Relaxed structures from a DFT study of Se on S's site in free-standing monolayer 1T-SnS2

They can include metastable forms and reference structures, such as a clean host or a free molecule. Learned potentials proposed many of the starting structures, and made any amorphous part.

A slab (S71SeSn36, charge +1, net moment 1 μB), relaxed in rev-vdW-DF2:
108
Lattice="22.0974 0 0 -11.0487 19.1369 0 0 0 19" pbc="T T F"
S 1.835 1.06 7.949
S 5.523 1.062 7.947
S -0.002 4.246 7.929
S 3.697 4.254 7.92
S 7.374 4.252 7.939
S 11.048 4.251 7.948
S 14.722 4.251 7.94
S 18.4 4.252 7.923
S -1.845 7.438 7.913
S 1.843 7.438 7.914
S 5.534 7.438 7.922
S 9.21 7.435 7.937
S 12.885 7.435 7.936
S 16.562 7.437 7.92
S -3.685 10.632 7.912
S 0 10.636 7.912
S 3.684 10.632 7.917
S 7.369 10.626 7.922
S 11.047 10.624 7.927
S 14.726 10.626 7.919
S -5.525 13.826 7.921
S -1.84 13.832 7.924
S 1.841 13.832 7.928
S 5.523 13.826 7.927
S 9.206 13.817 7.922
S 12.888 13.817 7.92
S -7.366 17.014 7.935
S -3.684 17.017 7.941
S 0.001 17.017 7.947
S 3.684 17.017 7.947
S 7.364 17.014 7.941
S 11.047 17.006 7.933
S 9.207 1.063 7.955
S 12.891 1.062 7.956
S 16.573 1.061 7.951
S 20.261 1.061 7.953
Sn 1.864 3.208 9.393
Sn 5.537 3.191 9.421
Sn 9.211 3.186 9.436
Sn 12.885 3.187 9.436
Sn 16.559 3.192 9.423
Sn 20.232 3.209 9.399
Sn -3.69 6.391 9.404
Sn -0.002 6.39 9.403
Sn 3.688 6.391 9.404
Sn 7.368 6.379 9.43
Sn 11.048 6.375 9.437
Sn 14.728 6.379 9.427
Sn -5.525 9.571 9.4
Sn -1.841 9.573 9.394
Sn 1.839 9.573 9.397
Sn 5.523 9.571 9.404
Sn 9.206 9.567 9.42
Sn 12.889 9.567 9.418
Sn -7.365 12.754 9.4
Sn -3.682 12.757 9.399
Sn -0.001 12.758 9.406
Sn 3.68 12.757 9.405
Sn 7.363 12.754 9.404
Sn 11.048 12.753 9.41
Sn -5.523 15.942 9.421
Sn -1.841 15.945 9.429
Sn 1.839 15.945 9.434
Sn 5.522 15.942 9.429
Sn 9.203 15.931 9.416
Sn 12.894 15.931 9.414
Sn -7.364 19.129 9.433
Sn -3.68 19.133 9.44
Sn -0.001 19.134 9.443
Sn 3.679 19.134 9.446
Sn 7.363 19.13 9.439
Sn 11.049 19.103 9.428
S 3.682 2.131 10.912
S 7.362 2.128 10.922
S 11.048 2.126 10.928
S 14.733 2.129 10.924
S 18.412 2.131 10.916
S -1.849 5.329 10.892
S 1.846 5.325 10.892
S 5.514 5.316 10.902
S 9.203 5.314 10.918
S 12.893 5.315 10.918
S 16.58 5.318 10.902
S -3.683 8.512 10.887
S -0.001 8.509 10.883
S 3.68 8.51 10.89
S 7.359 8.508 10.902
S 11.048 8.507 10.907
S 14.737 8.509 10.899
S -5.525 11.693 10.889
S -1.844 11.691 10.887
S 1.841 11.691 10.89
S 5.523 11.693 10.894
S 9.205 11.694 10.897
S 12.892 11.694 10.894
S -7.365 14.871 10.898
S -3.686 14.874 10.903
S -0.002 14.873 10.909
S 3.683 14.874 10.908
S 7.365 14.872 10.904
S 11.049 14.876 10.898
S -9.2 18.048 10.913
S 9.201 18.049 10.916
S -5.526 18.068 10.916
S -1.843 18.067 10.923
S 1.84 18.068 10.926
S 5.525 18.068 10.921
Se -0.002 2.125 11.088

A slab (S71SeSn36), relaxed in rev-vdW-DF2:
108
Lattice="22.0974 0 0 -11.0487 19.1369 0 0 0 19" pbc="T T F"
S 5.516 1.063 7.923
S 9.204 1.063 7.898
S 12.893 1.063 7.897
S 16.582 1.063 7.922
S 3.675 4.248 7.94
S 18.422 4.248 7.938
S 7.361 4.251 7.907
S 11.048 4.252 7.894
S 14.736 4.251 7.905
S -1.837 7.434 7.922
S 1.837 7.434 7.923
S 5.521 7.439 7.906
S 9.205 7.441 7.894
S 12.892 7.441 7.894
S 16.577 7.439 7.904
S -3.681 10.629 7.897
S 0 10.627 7.901
S 3.681 10.629 7.897
S 7.365 10.632 7.893
S 11.049 10.634 7.893
S 14.732 10.632 7.893
S -5.525 13.824 7.897
S -1.842 13.821 7.892
S 1.842 13.821 7.892
S 5.525 13.824 7.896
S 9.208 13.826 7.904
S 12.89 13.826 7.904
S -7.37 17.019 7.922
S -3.686 17.013 7.902
S 0 17.011 7.893
S 3.686 17.013 7.9
S 7.37 17.018 7.921
S 11.049 17.021 7.938
S 1.831 1.07 7.972
S 20.268 1.07 7.971
S -0.001 4.239 7.972
Sn 3.685 -0.002 9.426
Sn 7.368 0 9.391
Sn 11.049 0 9.379
Sn 14.73 -0.001 9.389
Sn 18.412 -0.001 9.425
Sn 5.533 3.189 9.408
Sn 9.21 3.189 9.383
Sn 12.887 3.189 9.382
Sn 16.563 3.19 9.405
Sn -3.688 6.387 9.406
Sn 0.001 6.382 9.425
Sn 3.689 6.387 9.408
Sn 7.368 6.38 9.387
Sn 11.049 6.38 9.377
Sn 14.729 6.38 9.386
Sn -5.526 9.571 9.381
Sn -1.842 9.57 9.389
Sn 1.842 9.57 9.39
Sn 5.526 9.571 9.382
Sn 9.208 9.568 9.377
Sn 12.89 9.569 9.377
Sn -7.364 12.756 9.381
Sn -3.683 12.758 9.378
Sn 0 12.758 9.377
Sn 3.683 12.758 9.377
Sn 7.365 12.756 9.381
Sn 11.049 12.756 9.385
Sn -9.203 15.939 9.406
Sn -5.523 15.947 9.39
Sn -1.841 15.947 9.378
Sn 1.841 15.947 9.377
Sn 5.524 15.946 9.388
Sn 9.203 15.94 9.406
Sn 1.859 3.2 9.457
Sn 20.236 3.2 9.457
Sn 11.049 19.117 9.457
S 3.718 2.126 10.916
S 7.382 2.125 10.879
S 11.049 2.125 10.866
S 14.716 2.125 10.877
S 18.379 2.126 10.914
S -1.86 5.346 10.914
S 1.858 5.346 10.915
S 5.536 5.322 10.885
S 9.212 5.317 10.867
S 12.886 5.317 10.865
S 16.562 5.322 10.883
S -3.69 8.519 10.877
S 0 8.52 10.886
S 3.689 8.52 10.878
S 7.369 8.509 10.866
S 11.049 8.506 10.861
S 14.728 8.509 10.865
S -5.524 11.695 10.864
S -1.842 11.7 10.865
S 1.842 11.7 10.865
S 5.524 11.696 10.864
S 9.206 11.69 10.865
S 12.891 11.691 10.865
S -7.357 14.871 10.877
S -3.678 14.881 10.866
S 0 14.884 10.861
S 3.679 14.882 10.865
S 7.357 14.871 10.876
S 11.048 14.871 10.883
S -9.19 18.043 10.914
S 9.19 18.043 10.914
S -5.511 18.066 10.887
S -1.836 18.071 10.867
S 1.837 18.071 10.866
S 5.512 18.066 10.885
Se 0 2.126 11.108

A slab (S127SeSn64), relaxed in r2SCAN+rVV10:
192
Lattice="29.2413 0 0 -14.6207 25.3237 0 0 0 19" pbc="T T F"
S 5.474 1.055 7.941
S 9.135 1.055 7.916
S 12.793 1.055 7.914
S 16.448 1.055 7.914
S 20.106 1.055 7.915
S 23.768 1.055 7.939
S 7.305 4.219 7.924
S 10.966 4.221 7.914
S 14.621 4.221 7.914
S 18.276 4.22 7.913
S 21.935 4.219 7.922
S -1.823 7.378 7.94
S 1.824 7.377 7.94
S 5.479 7.383 7.923
S 9.137 7.385 7.913
S 12.793 7.386 7.914
S 16.448 7.386 7.914
S 20.104 7.385 7.912
S 23.762 7.383 7.922
S -3.654 10.55 7.914
S 0 10.547 7.918
S 3.654 10.549 7.914
S 7.31 10.552 7.914
S 10.966 10.552 7.914
S 14.621 10.552 7.914
S 18.276 10.552 7.914
S 21.931 10.552 7.914
S -5.483 13.717 7.914
S -1.828 13.717 7.914
S 1.828 13.717 7.914
S 5.483 13.717 7.914
S 9.138 13.717 7.914
S 12.793 13.717 7.914
S 16.448 13.717 7.914
S 20.103 13.717 7.914
S -7.31 16.883 7.914
S -3.655 16.883 7.914
S 0 16.883 7.914
S 3.655 16.883 7.914
S 7.31 16.883 7.914
S 10.965 16.883 7.913
S 14.621 16.884 7.912
S 18.276 16.883 7.912
S -5.483 20.048 7.912
S -1.828 20.048 7.914
S 1.828 20.048 7.914
S 5.483 20.048 7.912
S 9.139 20.05 7.914
S -9.139 20.051 7.914
S 12.794 20.053 7.922
S 16.448 20.053 7.922
S -10.97 23.222 7.94
S -7.314 23.216 7.919
S -3.655 23.213 7.914
S 0 23.213 7.914
S 3.655 23.214 7.913
S 7.314 23.215 7.917
S 10.97 23.221 7.939
S 1.817 1.062 7.989
S 27.426 1.062 7.989
S 0 4.207 7.99
S 3.648 4.216 7.958
S 25.594 4.216 7.956
S 14.621 23.223 7.956
Sn 3.658 -0.002 9.425
Sn 7.312 0 9.39
Sn 10.966 0 9.38
Sn 14.621 0 9.38
Sn 18.276 0 9.379
Sn 21.929 0 9.388
Sn 25.584 -0.001 9.423
Sn 5.491 3.165 9.407
Sn 9.14 3.165 9.381
Sn 12.793 3.166 9.38
Sn 16.448 3.166 9.38
Sn 20.101 3.165 9.38
Sn 23.749 3.166 9.404
Sn -3.66 6.339 9.404
Sn 0.001 6.334 9.424
Sn 3.661 6.339 9.406
Sn 7.313 6.332 9.385
Sn 10.966 6.331 9.38
Sn 14.621 6.331 9.38
Sn 18.276 6.331 9.378
Sn 21.929 6.332 9.384
Sn -5.484 9.498 9.38
Sn -1.828 9.498 9.388
Sn 1.828 9.498 9.388
Sn 5.484 9.498 9.38
Sn 9.138 9.496 9.38
Sn 12.793 9.496 9.38
Sn 16.448 9.496 9.38
Sn 20.103 9.496 9.38
Sn -7.31 12.662 9.38
Sn -3.655 12.662 9.38
Sn 0 12.662 9.377
Sn 3.655 12.662 9.38
Sn 7.31 12.662 9.38
Sn 10.966 12.662 9.38
Sn 14.621 12.662 9.38
Sn 18.276 12.662 9.38
Sn -9.138 15.827 9.38
Sn -5.483 15.827 9.38
Sn -1.828 15.827 9.38
Sn 1.828 15.827 9.38
Sn 5.483 15.827 9.38
Sn 9.138 15.827 9.38
Sn 12.793 15.827 9.378
Sn 16.448 15.827 9.378
Sn -10.964 18.991 9.38
Sn -7.31 18.993 9.378
Sn -3.655 18.993 9.38
Sn 0 18.993 9.38
Sn 3.655 18.993 9.38
Sn 7.31 18.993 9.378
Sn 10.965 18.991 9.379
Sn 14.621 18.991 9.383
Sn -12.789 22.15 9.404
Sn -9.137 22.157 9.389
Sn -5.483 22.158 9.378
Sn -1.828 22.158 9.38
Sn 1.828 22.158 9.38
Sn 5.482 22.158 9.377
Sn 9.137 22.157 9.387
Sn 12.789 22.151 9.404
Sn 1.845 3.176 9.455
Sn 27.394 3.176 9.456
Sn 14.621 25.304 9.455
S 10.966 2.11 10.846
S 14.621 2.11 10.846
S 18.276 2.11 10.845
S 9.142 5.277 10.846
S 12.793 5.276 10.846
S 16.448 5.276 10.846
S 20.1 5.277 10.845
S 7.313 8.444 10.845
S 10.966 8.441 10.846
S 14.621 8.441 10.846
S 18.276 8.441 10.846
S 21.929 8.444 10.845
S -5.483 11.607 10.846
S -1.828 11.61 10.845
S 1.828 11.611 10.845
S 5.483 11.607 10.846
S 9.138 11.607 10.846
S 12.793 11.607 10.846
S 16.448 11.607 10.846
S 20.103 11.607 10.846
S -7.31 14.772 10.846
S -3.655 14.772 10.846
S 0 14.772 10.846
S 3.655 14.772 10.846
S 7.31 14.772 10.846
S 10.966 14.772 10.846
S 14.621 14.772 10.845
S 18.276 14.772 10.846
S -9.138 17.938 10.845
S -5.483 17.938 10.846
S -1.828 17.938 10.846
S 1.828 17.938 10.846
S 5.483 17.938 10.846
S 9.138 17.938 10.845
S 12.792 17.935 10.845
S 16.449 17.935 10.845
S -7.307 21.101 10.846
S -3.655 21.103 10.846
S 0 21.103 10.846
S 3.655 21.103 10.845
S 7.307 21.101 10.845
S -5.479 24.266 10.846
S -1.828 24.269 10.846
S 1.828 24.269 10.846
S 5.48 24.267 10.845
S 3.69 2.11 10.895
S 7.327 2.109 10.859
S 21.915 2.109 10.856
S 25.55 2.11 10.894
S -1.846 5.306 10.894
S 1.845 5.306 10.895
S 5.494 5.282 10.864
S 23.747 5.282 10.862
S -3.662 8.455 10.856
S 0 8.456 10.865
S 3.662 8.456 10.857
S -10.957 21.09 10.856
S 10.956 21.09 10.856
S 14.62 21.09 10.862
S -12.775 24.238 10.894
S 12.775 24.237 10.893
S -9.125 24.261 10.866
S 9.125 24.261 10.864
Se 0 2.11 11.088
